Relaxed structures: BaRh3Ge2

One point defect at a time was put into BaRh3Ge2: Ge vacancy; Rh vacancy (site 1 of 2). The perfect cell has 36 atoms. Its lattice was held, and the atoms relaxed.

BaRh3Ge2 (Imma), relaxed in PBEsol:
{"group": "Imma", "cell": {"a": 7.309, "b": 10.059, "c": 5.798}, "sites": [["Ba", "4e", 0, 0.25, 0.2248], ["Ge", "8h", 0, 0.0804, 0.7128], ["Rh", "4d", 0.25, 0.25, 0.75], ["Rh", "8f", 0.224, 0, 0]]}

A neutral Ge vacancy in BaRh3Ge2 (Imma), 36-atom cell, relaxed in PBEsol:
35
Lattice="-7.3087 0 0 0 -10.0591 0 -3.6543 -5.0296 8.6963" pbc="T T T"
Rh -5.526 -10.036 0.038
Rh -1.782 -10.036 0.038
Rh -5.358 -5.025 0.021
Rh -1.95 -5.025 0.021
Ge -3.654 -9.204 1.455
Rh -5.601 -7.609 1.455
Rh -1.707 -7.609 1.455
Ge -3.654 -6.131 1.455
Ge -7.309 -5.769 1.454
Ba -3.654 -2.601 1.454
Ba -7.309 -2.316 1.456
Rh -5.526 -10.036 2.872
Rh -1.782 -10.036 2.872
Rh -5.359 -5.025 2.889
Rh -1.949 -5.025 2.889
Ge -3.654 -10.903 4.212
Ge -7.309 -4.227 4.198
Rh -9.095 -12.569 4.347
Rh -5.523 -12.569 4.347
Ba -7.309 -7.545 4.255
Ge -7.309 -10.809 4.414
Ba -3.654 -7.573 4.405
Ge -3.654 -4.176 4.487
Rh -9.258 -10.062 5.806
Rh -5.36 -10.062 5.806
Rh -9.017 -5.033 5.8
Rh -5.601 -5.033 5.8
Ge -7.309 -9.208 7.116
Ba -7.309 -12.602 7.202
Ge -3.654 -5.782 7.195
Rh -9.174 -7.539 7.259
Rh -5.443 -7.539 7.259
Ba -3.654 -12.575 7.35
Ge -3.654 -9.255 7.41
Ge -7.309 -5.872 7.393

A neutral Rh vacancy (site 1 of 2) in BaRh3Ge2 (Imma), 36-atom cell, relaxed in PBEsol:
{"group": "C2/m", "cell": {"a": 18.866, "b": 10.059, "c": 7.309, "beta": 112.79}, "sites": [["Ba", "4i", 0.0083, 0, 0.2577], ["Ba", "4i", 0.1552, 0.5, 0.3918], ["Ba", "4i", 0.1765, 0.5, 0.9161], ["Ge", "8j", 0.014, 0.3311, 0.7626], ["Ge", "8j", 0.1528, 0.1738, 0.9012], ["Ge", "8j", 0.1794, 0.1657, 0.4287], ["Rh", "2d", 0, 0.5, 0.5], ["Rh", "4i", 0.168, 0, 0.6744], ["Rh", "4i", 0.1691, 0, 0.1607], ["Rh", "8j", 0.0815, 0.2491, 0.1101], ["Rh", "8j", 0.0838, 0.2487, 0.552], ["Rh", "8j", 0.2493, 0.2496, 0.225]]}

A neutral Rh vacancy (site 1 of 2) in BaRh3Ge2 (Imma), 36-atom cell, relaxed in r2SCAN:
{"group": "C2/m", "cell": {"a": 19.059, "b": 10.183, "c": 7.311, "beta": 112.56}, "sites": [["Ba", "4i", 0.008, 0.5, 0.2591], ["Ba", "4i", 0.1546, 0, 0.4195], ["Ba", "4i", 0.1758, 0, 0.9363], ["Ge", "8j", 0.0139, 0.1709, 0.7671], ["Ge", "8j", 0.1531, 0.3251, 0.9051], ["Ge", "8j", 0.1791, 0.3347, 0.4302], ["Rh", "2a", 0, 0, 0], ["Rh", "4i", 0.1683, 0.5, 0.1601], ["Rh", "4i", 0.1695, 0.5, 0.6806], ["Rh", "8j", 0.0814, 0.2509, 0.5526], ["Rh", "8j", 0.0841, 0.2517, 0.1172], ["Rh", "8j", 0.2491, 0.2506, 0.7729]]}
